Relaxed structures: Pnma NiSi(111) on Fm-3m NdSe(100)

4 cells of NiSi(111) on 9 of NdSe(100), with [1-10] along [011]; the film is strained by +4.6% and +0.5% in the plane and −1.2% along its normal. The learned potential PET-MAD placed the film on the substrate, for up to three pairs of terminations. DFT then relaxed up to 6 Å on each side of the interface, with the rest of the substrate held and the rest of the film rigid, and the same atoms of each slab alone.

The interface (36 Nd, 80 Ni, 36 Se and 80 Si atoms), relaxed in r2SCAN+rVV10:
232
Lattice="-12.6349 0 0 -4.2116 -12.6349 0 0 0 35.84" pbc="T T F"
Se -12.636 -12.627 6.508
Se -8.424 -12.627 6.508
Se -4.212 -12.627 6.508
Se -12.636 -8.416 6.508
Se -8.424 -8.416 6.508
Se -4.212 -8.416 6.508
Se -12.636 -4.204 6.508
Se -8.424 -4.204 6.508
Se -4.212 -4.204 6.508
Nd -14.742 -10.522 6.827
Nd -10.531 -10.522 6.827
Nd -6.319 -10.522 6.827
Nd -10.531 -6.31 6.827
Nd -6.319 -6.31 6.827
Nd -2.108 -6.31 6.827
Nd -10.531 -2.098 6.827
Nd -6.319 -2.098 6.827
Nd -2.108 -2.098 6.827
Nd -12.635 -12.632 9.7
Nd -8.424 -12.632 9.7
Nd -4.212 -12.632 9.7
Se -14.741 -10.526 9.74
Se -10.529 -10.526 9.74
Se -6.318 -10.526 9.74
Nd -12.635 -8.421 9.7
Nd -8.424 -8.421 9.7
Nd -4.212 -8.421 9.7
Se -10.529 -6.314 9.74
Se -6.318 -6.314 9.74
Se -2.106 -6.314 9.74
Nd -12.635 -4.209 9.7
Nd -8.424 -4.209 9.7
Nd -4.212 -4.209 9.7
Se -10.529 -2.102 9.74
Se -6.318 -2.102 9.74
Se -2.106 -2.102 9.74
Nd -10.525 -2.1 12.648
Nd -14.758 -10.542 12.691
Nd -10.525 -10.543 12.7
Nd -6.32 -10.536 12.675
Nd -10.544 -6.307 12.676
Nd -6.308 -6.318 12.663
Nd -2.116 -6.29 12.682
Nd -6.33 -2.098 12.678
Nd -2.114 -2.13 12.686
Se -12.638 -12.626 12.791
Se -12.649 -8.427 12.809
Se -8.43 -8.421 12.796
Se -4.208 -8.423 12.803
Se -12.628 -4.203 12.753
Se -8.424 -4.214 12.807
Se -4.233 -4.203 12.756
Se -4.214 -0.014 12.837
Se -0.011 -0.015 12.814
Se -10.474 -2.035 15.546
Se -6.308 -10.588 15.566
Se -10.578 -6.257 15.614
Se -6.315 -6.332 15.552
Se -2.143 -6.127 15.582
Se -2.152 -2.277 15.608
Se -14.772 -10.563 15.668
Se -10.533 -10.529 15.695
Se -6.42 -2.093 15.658
Nd -12.766 -8.278 16.003
Nd -8.377 -8.459 16.051
Nd -8.46 -4.226 16.213
Nd -4.181 -0.171 16.286
Nd -0.112 -0.099 16.25
Nd -4.155 -8.422 16.392
Nd -12.615 -12.554 16.532
Nd -4.399 -4.279 16.67
Nd -12.57 -4.007 16.752
Ni -15.502 -10.813 17.93
Ni -9.562 -10.795 17.945
Ni -6.231 -2.028 18.073
Ni -7.085 -4.419 18.349
Ni -14.476 -8.467 18.409
Ni -8.261 -8.414 18.551
Ni -12.403 -1.91 18.656
Si -6.028 -8.632 18.782
Si -10.168 -2.29 18.827
Si -4.015 -2.156 18.791
Si -12.271 -8.704 18.897
Si -14.672 -6.413 18.973
Si -8.091 -6.297 19.03
Si -7.733 -11.52 19.05
Ni -10.373 -7.218 19.142
Ni -4.138 -7.184 19.104
Ni -2.124 -0.623 19.071
Si -6.072 0.001 19.074
Si -16.51 -12.422 19.171
Ni -8.365 -0.725 19.183
Si -13.975 -11.665 19.265
Si -5.471 -5.503 19.273
Si -11.487 -5.365 19.267
Ni -5.397 -10.807 19.415
Ni -3.306 -4.487 19.382
Ni -9.427 -4.447 19.371
Si -1.688 -2.782 19.395
Ni -11.728 -10.883 19.451
Si -3.577 -9.382 19.542
Si -7.759 -2.809 19.602
Si -9.93 -9.418 19.652
Ni -13.503 -4.757 19.679
Ni -5.449 -3.363 20.243
Ni -13.794 -9.696 20.434
Ni -7.463 -9.699 20.421
Ni -11.537 -3.328 20.445
Ni -12.771 -7.114 20.541
Ni -6.453 -7.185 20.6
Ni -10.687 -0.805 20.608
Ni -4.358 -0.755 20.598
Si -4.123 -7.459 21.347
Si -2.049 -1.097 21.317
Si -10.473 -7.45 21.354
Si -8.357 -1.118 21.407
Ni -10.735 -12.277 21.486
Ni -4.423 -12.238 21.492
Ni -8.604 -5.958 21.465
Ni -2.346 -5.913 21.496
Si -14.678 -11.454 21.732
Si -8.344 -11.424 21.691
Si -12.07 -10.457 21.703
Si -5.752 -10.433 21.685
Si -6.275 -5.159 21.687
Si -12.545 -5.103 21.741
Si -9.917 -4.15 21.697
Si -3.742 -4.095 21.652
Ni -1.394 -3.319 21.781
Ni -9.743 -9.654 21.894
Ni -3.423 -9.654 21.85
Ni -7.617 -3.335 21.857
Si -14.25 -8.08 22.029
Si -12.199 -1.807 22.032
Si -5.798 -1.815 22.019
Si -7.936 -8.116 22.057
Ni -11.935 -8.42 22.81
Ni -5.597 -8.421 22.811
Ni -9.837 -2.112 22.816
Ni -3.5 -2.094 22.811
Ni -12.93 -12.207 23.098
Ni -6.621 -12.204 23.065
Ni -10.82 -5.898 23.074
Ni -4.521 -5.869 23.055
Si -10.621 -12.508 23.781
Si -4.304 -12.508 23.781
Si -8.516 -6.191 23.781
Si -2.198 -6.191 23.781
Ni -15.133 -10.975 23.97
Ni -8.816 -10.975 23.97
Ni -13.027 -4.657 23.97
Ni -6.71 -4.657 23.97
Si -10.176 -9.167 24.132
Si -3.858 -9.167 24.132
Si -8.07 -2.85 24.132
Si -1.753 -2.85 24.132
Si -12.764 -10.19 24.162
Si -6.447 -10.19 24.162
Si -10.658 -3.873 24.162
Si -4.341 -3.873 24.162
Ni -14.129 -8.386 24.326
Ni -7.811 -8.386 24.326
Ni -12.023 -2.068 24.326
Ni -5.705 -2.068 24.326
Si -12.32 -6.851 24.514
Si -6.003 -6.851 24.514
Si -10.214 -0.534 24.514
Si -3.897 -0.534 24.514
Ni -9.998 -7.158 25.234
Ni -3.681 -7.158 25.234
Ni -7.892 -0.84 25.234
Ni -1.575 -0.84 25.234
Ni -11.027 -10.953 25.497
Ni -4.71 -10.953 25.497
Ni -8.921 -4.635 25.497
Ni -2.604 -4.635 25.497
Si -15.029 -11.243 26.259
Si -8.712 -11.243 26.259
Si -12.923 -4.925 26.259
Si -6.606 -4.925 26.259
Ni -13.23 -9.717 26.39
Ni -6.913 -9.717 26.39
Ni -11.124 -3.4 26.39
Ni -4.807 -3.4 26.39
Si -10.85 -8.937 26.622
Si -4.533 -8.937 26.622
Si -14.583 -7.905 26.601
Si -8.265 -7.905 26.601
Si -8.744 -2.619 26.622
Si -2.427 -2.619 26.622
Si -12.477 -1.588 26.601
Si -6.16 -1.588 26.601
Ni -12.211 -7.125 26.758
Ni -5.894 -7.125 26.758
Ni -10.105 -0.808 26.758
Ni -3.788 -0.808 26.758
Si -12.53 -11.889 26.941
Si -6.212 -11.889 26.941
Si -10.424 -5.571 26.941
Si -4.106 -5.571 26.941
Ni -16.466 -12.217 27.746
Ni -10.149 -12.217 27.746
Ni -14.36 -5.9 27.746
Ni -8.043 -5.9 27.746
Ni -15.416 -9.676 28.013
Ni -9.099 -9.676 28.013
Ni -13.31 -3.359 28.013
Ni -6.993 -3.359 28.013
Si -13.185 -9.928 28.733
Si -6.868 -9.928 28.733
Si -11.079 -3.611 28.733
Si -4.762 -3.611 28.733
Ni -11.242 -8.47 28.838
Ni -4.925 -8.47 28.838
Ni -9.137 -2.152 28.838
Ni -2.819 -2.152 28.838
Ni -12.528 -12.232 29.136
Ni -6.21 -12.232 29.136
Si -8.926 -7.658 29.076
Si -2.609 -7.658 29.076
Si -12.644 -6.73 29.059
Si -6.326 -6.73 29.059
Ni -10.422 -5.914 29.136
Ni -4.104 -5.914 29.136
Si -6.82 -1.34 29.076
Si -0.503 -1.34 29.076
Si -10.538 -0.412 29.059
Si -4.221 -0.412 29.059
Si -10.867 -10.645 29.262
Si -4.549 -10.645 29.262
Si -8.761 -4.328 29.262
Si -2.444 -4.328 29.262

The strained slab of Pnma NiSi(111) alone (80 Ni and 80 Si atoms), relaxed in r2SCAN+rVV10:
160
Lattice="-12.6349 0 0 -4.2116 -12.6349 0 0 0 25.6" pbc="T T F"
Ni -15.707 -10.819 7.235
Ni -9.383 -10.757 7.233
Ni -7.211 -4.443 7.264
Ni -14.471 -8.536 7.539
Ni -8.156 -8.388 7.606
Ni -12.304 -1.982 7.641
Ni -6.043 -1.959 7.587
Si -3.875 -2.353 7.928
Si -5.955 -8.717 7.955
Si -12.229 -8.612 7.959
Si -10.076 -2.335 7.997
Si -10.313 -12.507 8.226
Si -14.704 -6.485 8.2
Si -8.109 -6.262 8.195
Si -11.541 -5.249 8.215
Si -16.637 -12.548 8.251
Si -13.941 -11.577 8.277
Si -7.653 -11.601 8.265
Ni -4.213 -7.156 8.28
Ni -10.348 -7.082 8.296
Si -5.525 -5.352 8.286
Ni -8.326 -0.705 8.319
Ni -2.025 -0.696 8.288
Ni -3.336 -4.554 8.549
Si -1.565 -2.838 8.545
Ni -5.437 -10.851 8.577
Ni -11.734 -10.791 8.559
Ni -9.47 -4.489 8.585
Si -9.901 -9.283 8.737
Si -3.605 -9.33 8.732
Si -7.734 -2.893 8.708
Ni -13.51 -4.823 8.905
Ni -7.487 -9.673 9.547
Ni -5.4 -3.363 9.487
Ni -11.58 -3.289 9.545
Ni -13.779 -9.649 9.562
Ni -4.4 -0.789 9.628
Ni -12.799 -7.11 9.669
Ni -6.472 -7.141 9.669
Ni -10.688 -0.766 9.657
Si -4.161 -7.459 10.482
Si -10.487 -7.442 10.481
Si -8.373 -1.121 10.496
Si -2.065 -1.124 10.469
Ni -10.747 -12.261 10.61
Ni -4.43 -12.255 10.612
Ni -8.622 -5.963 10.59
Ni -2.362 -5.959 10.629
Si -8.384 -11.461 10.803
Si -14.69 -11.439 10.81
Si -12.077 -10.449 10.808
Si -5.771 -10.445 10.811
Si -6.282 -5.144 10.802
Si -9.95 -4.147 10.817
Si -3.689 -4.123 10.786
Si -12.53 -5.098 10.892
Ni -1.362 -3.319 10.948
Ni -9.756 -9.653 10.993
Ni -3.439 -9.656 10.994
Ni -7.651 -3.336 10.973
Si -5.839 -1.79 11.15
Si -14.271 -8.092 11.172
Si -7.948 -8.105 11.173
Si -12.178 -1.774 11.158
Ni -11.951 -8.421 11.919
Ni -5.629 -8.428 11.931
Ni -9.845 -2.111 11.925
Ni -3.527 -2.11 11.92
Ni -12.963 -12.206 12.188
Ni -6.651 -12.209 12.181
Ni -10.838 -5.899 12.196
Ni -4.55 -5.882 12.174
Si -10.641 -12.515 12.902
Si -4.324 -12.515 12.902
Si -8.535 -6.198 12.902
Si -2.218 -6.198 12.902
Ni -15.153 -10.982 13.091
Ni -8.835 -10.982 13.091
Ni -13.047 -4.664 13.091
Ni -6.73 -4.664 13.091
Si -12.784 -10.197 13.284
Si -6.466 -10.197 13.284
Si -10.195 -9.174 13.253
Si -3.878 -9.174 13.253
Si -10.678 -3.88 13.284
Si -4.36 -3.88 13.284
Si -8.089 -2.857 13.253
Si -1.772 -2.857 13.253
Ni -14.148 -8.393 13.447
Ni -7.831 -8.393 13.447
Ni -12.042 -2.075 13.447
Ni -5.725 -2.075 13.447
Si -12.34 -6.858 13.636
Si -6.022 -6.858 13.636
Si -10.234 -0.541 13.636
Si -3.916 -0.541 13.636
Ni -10.018 -7.165 14.355
Ni -3.7 -7.165 14.355
Ni -7.912 -0.847 14.355
Ni -1.594 -0.847 14.355
Ni -11.047 -10.96 14.619
Ni -4.729 -10.96 14.619
Ni -8.941 -4.642 14.619
Ni -2.623 -4.642 14.619
Si -15.049 -11.25 15.381
Si -8.731 -11.25 15.381
Si -12.943 -4.932 15.381
Si -6.626 -4.932 15.381
Ni -13.25 -9.724 15.512
Ni -6.932 -9.724 15.512
Ni -11.144 -3.406 15.512
Ni -4.827 -3.406 15.512
Si -10.87 -8.944 15.743
Si -4.552 -8.944 15.743
Si -14.603 -7.912 15.722
Si -8.285 -7.912 15.722
Si -8.764 -2.626 15.743
Si -2.447 -2.626 15.743
Si -12.497 -1.594 15.722
Si -6.179 -1.594 15.722
Ni -12.231 -7.132 15.88
Ni -5.913 -7.132 15.88
Ni -10.125 -0.815 15.88
Ni -3.807 -0.815 15.88
Si -12.549 -11.896 16.063
Si -6.232 -11.896 16.063
Si -10.443 -5.578 16.063
Si -4.126 -5.578 16.063
Ni -16.485 -12.224 16.868
Ni -10.168 -12.224 16.868
Ni -14.38 -5.907 16.868
Ni -8.062 -5.907 16.868
Ni -15.436 -9.683 17.134
Ni -9.118 -9.683 17.134
Ni -13.33 -3.366 17.134
Ni -7.012 -3.366 17.134
Si -13.205 -9.935 17.854
Si -6.887 -9.935 17.854
Si -11.099 -3.618 17.854
Si -4.782 -3.618 17.854
Ni -11.262 -8.477 17.959
Ni -4.945 -8.477 17.959
Ni -9.156 -2.159 17.959
Ni -2.839 -2.159 17.959
Si -8.946 -7.665 18.198
Si -2.628 -7.665 18.198
Si -12.664 -6.737 18.181
Si -6.346 -6.737 18.181
Si -6.84 -1.347 18.198
Si -0.522 -1.347 18.198
Si -10.558 -0.419 18.181
Si -4.24 -0.419 18.181
Ni -12.547 -12.239 18.258
Ni -6.23 -12.239 18.258
Ni -10.441 -5.921 18.258
Ni -4.124 -5.921 18.258
Si -10.886 -10.652 18.384
Si -4.569 -10.652 18.384
Si -8.781 -4.335 18.384
Si -2.463 -4.335 18.384

The interface (36 Nd, 80 Ni, 36 Se and 80 Si atoms), relaxed in r2SCAN+rVV10:
232
Lattice="-12.6349 0 0 -4.2116 -12.6349 0 0 0 38.4" pbc="T T F"
Se -12.636 -12.627 7.662
Se -8.424 -12.627 7.662
Se -4.212 -12.627 7.662
Se -12.636 -8.416 7.662
Se -8.424 -8.416 7.662
Se -4.212 -8.416 7.662
Se -12.636 -4.204 7.662
Se -8.424 -4.204 7.662
Se -4.212 -4.204 7.662
Nd -14.742 -10.522 7.981
Nd -10.531 -10.522 7.981
Nd -6.319 -10.522 7.981
Nd -10.531 -6.31 7.981
Nd -6.319 -6.31 7.981
Nd -2.108 -6.31 7.981
Nd -10.531 -2.098 7.981
Nd -6.319 -2.098 7.981
Nd -2.108 -2.098 7.981
Nd -12.635 -12.632 10.854
Nd -8.424 -12.632 10.854
Nd -4.212 -12.632 10.854
Se -14.741 -10.526 10.894
Se -10.529 -10.526 10.894
Se -6.318 -10.526 10.894
Nd -12.635 -8.421 10.854
Nd -8.424 -8.421 10.854
Nd -4.212 -8.421 10.854
Se -10.529 -6.314 10.894
Se -6.318 -6.314 10.894
Se -2.106 -6.314 10.894
Nd -12.635 -4.209 10.854
Nd -8.424 -4.209 10.854
Nd -4.212 -4.209 10.854
Se -10.529 -2.102 10.894
Se -6.318 -2.102 10.894
Se -2.106 -2.102 10.894
Nd -14.75 -10.524 13.847
Nd -6.298 -10.528 13.81
Nd -14.733 -6.318 13.841
Nd -10.52 -2.092 13.823
Nd -6.323 -2.074 13.837
Nd -2.099 -2.074 13.839
Se -16.833 -12.63 13.905
Se -12.644 -12.62 13.916
Se -8.414 -12.618 13.908
Nd -10.528 -10.537 13.855
Nd -10.525 -6.324 13.863
Nd -6.314 -6.311 13.858
Se -4.209 -4.194 13.939
Se -12.637 -8.429 13.98
Se -8.414 -8.428 13.974
Se -4.205 -8.409 13.964
Se -12.63 -4.203 13.961
Se -8.419 -4.207 13.97
Se -6.159 -10.542 16.694
Se -10.533 -2.069 16.724
Se -6.308 -1.958 16.747
Se -14.797 -10.62 16.832
Se -10.542 -10.599 16.775
Se -10.532 -6.391 16.794
Se -14.727 -6.299 16.782
Se -6.298 -6.288 16.816
Se -2.096 -1.988 16.76
Nd -4.237 -4.071 17.103
Nd -12.604 -4.187 17.291
Nd -8.368 -8.493 17.358
Nd -4.145 -8.396 17.512
Nd -12.679 -8.571 17.556
Nd -8.447 -4.17 17.574
Nd -12.539 -0.062 17.807
Nd -8.486 -0.054 17.783
Nd -8.324 -12.412 17.869
Ni -14.966 -10.279 19.257
Ni -8.547 -10.182 19.642
Ni -6.455 -3.917 19.639
Ni -12.794 -3.946 19.784
Si -12.642 -10.565 19.936
Si -6.383 -10.631 19.895
Si -10.523 -4.297 19.871
Si -4.261 -4.428 19.977
Si -14.82 -8.226 20.143
Ni -4.575 -9.098 20.189
Si -6.063 -7.446 20.203
Ni -2.391 -2.876 20.186
Ni -8.69 -2.676 20.225
Si -12.742 -1.827 20.192
Si -6.407 -1.811 20.186
Si -10.278 -1.071 20.171
Ni -10.802 -9.044 20.254
Si -8.464 -8.083 20.289
Si -12.305 -7.39 20.265
Si -3.898 -1.24 20.351
Ni -1.568 -0.153 20.447
Si -10.239 -11.322 20.547
Ni -3.702 -6.602 20.502
Si -1.875 -5.177 20.549
Ni -7.805 -0.122 20.544
Si -3.923 -11.28 20.559
Ni -9.958 -6.457 20.565
Si -8.143 -5.019 20.588
Ni -14.269 -11.687 21.317
Ni -7.973 -11.805 21.376
Ni -12.145 -5.462 21.435
Ni -5.868 -5.489 21.407
Ni -11.125 -2.852 21.631
Ni -13.242 -9.174 21.686
Ni -6.926 -9.222 21.713
Ni -4.85 -2.936 21.665
Si -10.948 -9.539 22.415
Si -4.633 -9.516 22.404
Si -8.853 -3.216 22.392
Si -2.532 -3.224 22.377
Ni -2.804 -8.013 22.537
Ni -7.068 -1.695 22.535
Ni -0.716 -1.679 22.514
Ni -9.145 -8.025 22.554
Si -12.637 -12.506 22.739
Si -6.288 -12.509 22.724
Si -13.05 -7.177 22.744
Si -6.737 -7.203 22.745
Si -4.163 -6.211 22.742
Si -4.67 -0.905 22.739
Si -10.954 -0.829 22.686
Si -10.479 -6.208 22.769
Ni -10.291 -11.76 22.855
Ni -3.947 -11.717 22.864
Ni -8.149 -5.424 22.884
Ni -1.811 -5.401 22.895
Si -14.756 -10.188 23.076
Si -8.454 -10.239 23.065
Si -6.347 -3.884 23.083
Si -12.635 -3.848 23.071
Ni -12.432 -10.496 23.866
Ni -6.11 -10.503 23.868
Ni -10.325 -4.173 23.854
Ni -3.999 -4.186 23.858
Ni -11.345 -7.974 24.12
Ni -5.024 -7.973 24.122
Ni -9.259 -1.636 24.094
Ni -2.917 -1.65 24.103
Si -15.346 -8.279 24.823
Si -9.028 -8.279 24.823
Si -13.24 -1.961 24.823
Si -6.922 -1.961 24.823
Ni -13.54 -6.745 25.013
Ni -7.223 -6.745 25.013
Ni -11.434 -0.428 25.013
Ni -5.117 -0.428 25.013
Si -13.277 -12.278 25.205
Si -6.959 -12.278 25.205
Si -10.688 -11.255 25.174
Si -4.371 -11.255 25.174
Si -11.171 -5.961 25.205
Si -4.854 -5.961 25.205
Si -8.583 -4.938 25.174
Si -2.265 -4.938 25.174
Ni -14.641 -10.474 25.369
Ni -8.324 -10.474 25.369
Ni -12.535 -4.156 25.369
Ni -6.218 -4.156 25.369
Si -12.833 -8.939 25.557
Si -6.515 -8.939 25.557
Si -10.727 -2.622 25.557
Si -4.41 -2.622 25.557
Ni -10.522 -9.238 26.258
Ni -4.205 -9.238 26.258
Ni -8.416 -2.921 26.258
Ni -2.099 -2.921 26.258
Ni -9.435 -6.715 26.534
Ni -3.118 -6.715 26.534
Ni -7.33 -0.398 26.534
Ni -1.012 -0.398 26.534
Si -13.44 -7.034 27.286
Si -7.122 -7.034 27.286
Si -11.334 -0.717 27.286
Si -5.017 -0.717 27.286
Ni -13.728 -11.813 27.463
Ni -7.41 -11.813 27.463
Ni -11.622 -5.496 27.463
Ni -5.304 -5.496 27.463
Si -11.392 -11 27.617
Si -5.074 -11 27.617
Si -15.114 -10.026 27.629
Si -8.796 -10.026 27.629
Si -9.286 -4.683 27.617
Si -2.969 -4.683 27.617
Si -13.008 -3.708 27.629
Si -6.69 -3.708 27.629
Ni -12.741 -9.202 27.846
Ni -6.423 -9.202 27.846
Ni -10.635 -2.885 27.846
Ni -4.317 -2.885 27.846
Si -10.923 -7.674 27.978
Si -4.605 -7.674 27.978
Si -8.817 -1.356 27.978
Si -2.499 -1.356 27.978
Ni -14.944 -8.026 28.716
Ni -8.627 -8.026 28.716
Ni -12.839 -1.709 28.716
Ni -6.521 -1.709 28.716
Ni -16.025 -11.773 28.937
Ni -9.707 -11.773 28.937
Ni -13.919 -5.455 28.937
Ni -7.602 -5.455 28.937
Si -13.745 -12.139 29.806
Si -7.428 -12.139 29.806
Si -11.639 -5.821 29.806
Si -5.322 -5.821 29.806
Ni -11.86 -10.706 29.855
Ni -5.542 -10.706 29.855
Ni -9.754 -4.389 29.855
Ni -3.437 -4.389 29.855
Si -15.869 -9.791 30.083
Si -9.552 -9.791 30.083
Ni -11.099 -8.128 30.138
Ni -4.782 -8.128 30.138
Si -13.763 -3.474 30.083
Si -7.446 -3.474 30.083
Ni -8.993 -1.81 30.138
Ni -2.676 -1.81 30.138
Si -13.425 -9.162 30.214
Si -7.108 -9.162 30.214
Si -11.319 -2.845 30.214
Si -5.002 -2.845 30.214
Si -9.276 -6.557 30.395
Si -2.958 -6.557 30.395
Si -7.17 -0.24 30.395
Si -0.853 -0.24 30.395
Ni -13.382 -7.028 30.657
Ni -7.064 -7.028 30.657
Ni -11.276 -0.71 30.657
Ni -4.958 -0.71 30.657

The strained slab of Pnma NiSi(111) alone (80 Ni and 80 Si atoms), relaxed in r2SCAN+rVV10:
160
Lattice="-12.6349 0 0 -4.2116 -12.6349 0 0 0 24" pbc="T T F"
Ni -14.799 -10.188 6.473
Ni -8.482 -10.188 6.474
Ni -12.694 -3.87 6.474
Ni -6.376 -3.87 6.473
Si -12.587 -10.657 6.752
Si -6.27 -10.657 6.752
Si -10.481 -4.34 6.752
Si -4.164 -4.34 6.752
Si -14.814 -8.061 6.985
Si -8.497 -8.061 6.985
Si -12.709 -1.744 6.985
Si -6.391 -1.744 6.985
Ni -10.784 -9.074 7.066
Ni -4.467 -9.074 7.066
Si -12.322 -7.4 7.056
Si -6.004 -7.4 7.056
Ni -8.679 -2.756 7.066
Ni -2.361 -2.756 7.066
Si -10.216 -1.083 7.056
Si -3.899 -1.083 7.056
Si -10.242 -11.371 7.343
Si -3.925 -11.371 7.343
Ni -10.027 -6.497 7.33
Ni -3.71 -6.497 7.33
Si -8.136 -5.054 7.343
Si -1.819 -5.054 7.343
Ni -7.921 -0.179 7.33
Ni -1.604 -0.179 7.33
Ni -14.284 -11.747 8.222
Ni -7.967 -11.747 8.222
Ni -12.178 -5.43 8.222
Ni -5.861 -5.43 8.222
Ni -13.261 -9.182 8.434
Ni -6.944 -9.182 8.434
Ni -11.155 -2.864 8.434
Ni -4.838 -2.865 8.434
Si -10.948 -9.524 9.214
Si -4.631 -9.524 9.214
Si -8.842 -3.207 9.214
Si -2.525 -3.207 9.214
Ni -9.13 -7.997 9.35
Ni -2.812 -7.997 9.35
Ni -7.024 -1.679 9.35
Ni -0.706 -1.679 9.35
Si -12.595 -12.515 9.546
Si -6.278 -12.515 9.546
Si -13.073 -7.187 9.546
Si -6.755 -7.187 9.546
Si -10.49 -6.197 9.546
Si -4.172 -6.197 9.546
Si -10.967 -0.87 9.546
Si -4.65 -0.87 9.546
Ni -10.252 -11.718 9.698
Ni -3.935 -11.718 9.698
Ni -8.146 -5.4 9.698
Ni -1.829 -5.4 9.698
Si -14.762 -10.174 9.887
Si -8.444 -10.174 9.887
Si -12.656 -3.857 9.886
Si -6.338 -3.857 9.886
Ni -12.436 -10.495 10.655
Ni -6.119 -10.495 10.655
Ni -10.331 -4.177 10.655
Ni -4.013 -4.177 10.655
Ni -11.354 -7.963 10.92
Ni -5.037 -7.963 10.92
Ni -9.248 -1.646 10.92
Ni -2.931 -1.646 10.92
Si -15.348 -8.276 11.633
Si -9.031 -8.276 11.633
Si -13.242 -1.958 11.633
Si -6.925 -1.958 11.633
Ni -13.542 -6.742 11.822
Ni -7.225 -6.742 11.822
Ni -11.437 -0.425 11.822
Ni -5.119 -0.425 11.822
Si -13.279 -12.275 12.015
Si -6.962 -12.275 12.015
Si -10.691 -11.252 11.984
Si -4.373 -11.252 11.984
Si -11.173 -5.957 12.015
Si -4.856 -5.957 12.015
Si -8.585 -4.935 11.984
Si -2.267 -4.935 11.984
Ni -14.644 -10.471 12.178
Ni -8.326 -10.471 12.178
Ni -12.538 -4.153 12.178
Ni -6.22 -4.153 12.178
Si -12.835 -8.936 12.367
Si -6.518 -8.936 12.367
Si -10.729 -2.619 12.367
Si -4.412 -2.619 12.367
Ni -10.524 -9.235 13.067
Ni -4.207 -9.235 13.067
Ni -8.419 -2.918 13.067
Ni -2.101 -2.918 13.067
Ni -9.438 -6.712 13.344
Ni -3.12 -6.712 13.344
Ni -7.332 -0.395 13.344
Ni -1.014 -0.395 13.344
Si -13.442 -7.031 14.095
Si -7.125 -7.031 14.095
Si -11.336 -0.713 14.095
Si -5.019 -0.713 14.095
Ni -13.73 -11.81 14.273
Ni -7.412 -11.81 14.273
Ni -11.624 -5.493 14.273
Ni -5.307 -5.493 14.273
Si -11.394 -10.997 14.427
Si -5.077 -10.997 14.427
Si -15.116 -10.022 14.439
Si -8.798 -10.022 14.439
Si -9.288 -4.679 14.427
Si -2.971 -4.679 14.427
Si -13.01 -3.705 14.439
Si -6.692 -3.705 14.439
Ni -12.743 -9.199 14.655
Ni -6.426 -9.199 14.655
Ni -10.637 -2.881 14.655
Ni -4.32 -2.881 14.655
Si -10.925 -7.671 14.787
Si -4.608 -7.671 14.787
Si -8.819 -1.353 14.787
Si -2.502 -1.353 14.787
Ni -14.947 -8.023 15.526
Ni -8.629 -8.023 15.526
Ni -12.841 -1.706 15.526
Ni -6.524 -1.706 15.526
Ni -16.027 -11.769 15.747
Ni -9.71 -11.769 15.747
Ni -13.921 -5.452 15.747
Ni -7.604 -5.452 15.747
Si -13.747 -12.136 16.616
Si -7.43 -12.136 16.616
Si -11.642 -5.818 16.616
Si -5.324 -5.818 16.616
Ni -11.862 -10.703 16.664
Ni -5.545 -10.703 16.664
Ni -9.756 -4.385 16.664
Ni -3.439 -4.385 16.664
Si -15.871 -9.788 16.892
Si -9.554 -9.788 16.892
Ni -11.101 -8.125 16.948
Ni -4.784 -8.125 16.948
Si -13.765 -3.47 16.892
Si -7.448 -3.47 16.892
Ni -8.995 -1.807 16.948
Ni -2.678 -1.807 16.948
Si -13.427 -9.159 17.023
Si -7.11 -9.159 17.023
Si -11.322 -2.842 17.023
Si -5.004 -2.842 17.023
Si -9.278 -6.554 17.205
Si -2.961 -6.554 17.205
Si -7.172 -0.236 17.205
Si -0.855 -0.236 17.205
Ni -13.384 -7.024 17.466
Ni -7.066 -7.024 17.466
Ni -11.278 -0.707 17.466
Ni -4.96 -0.707 17.466
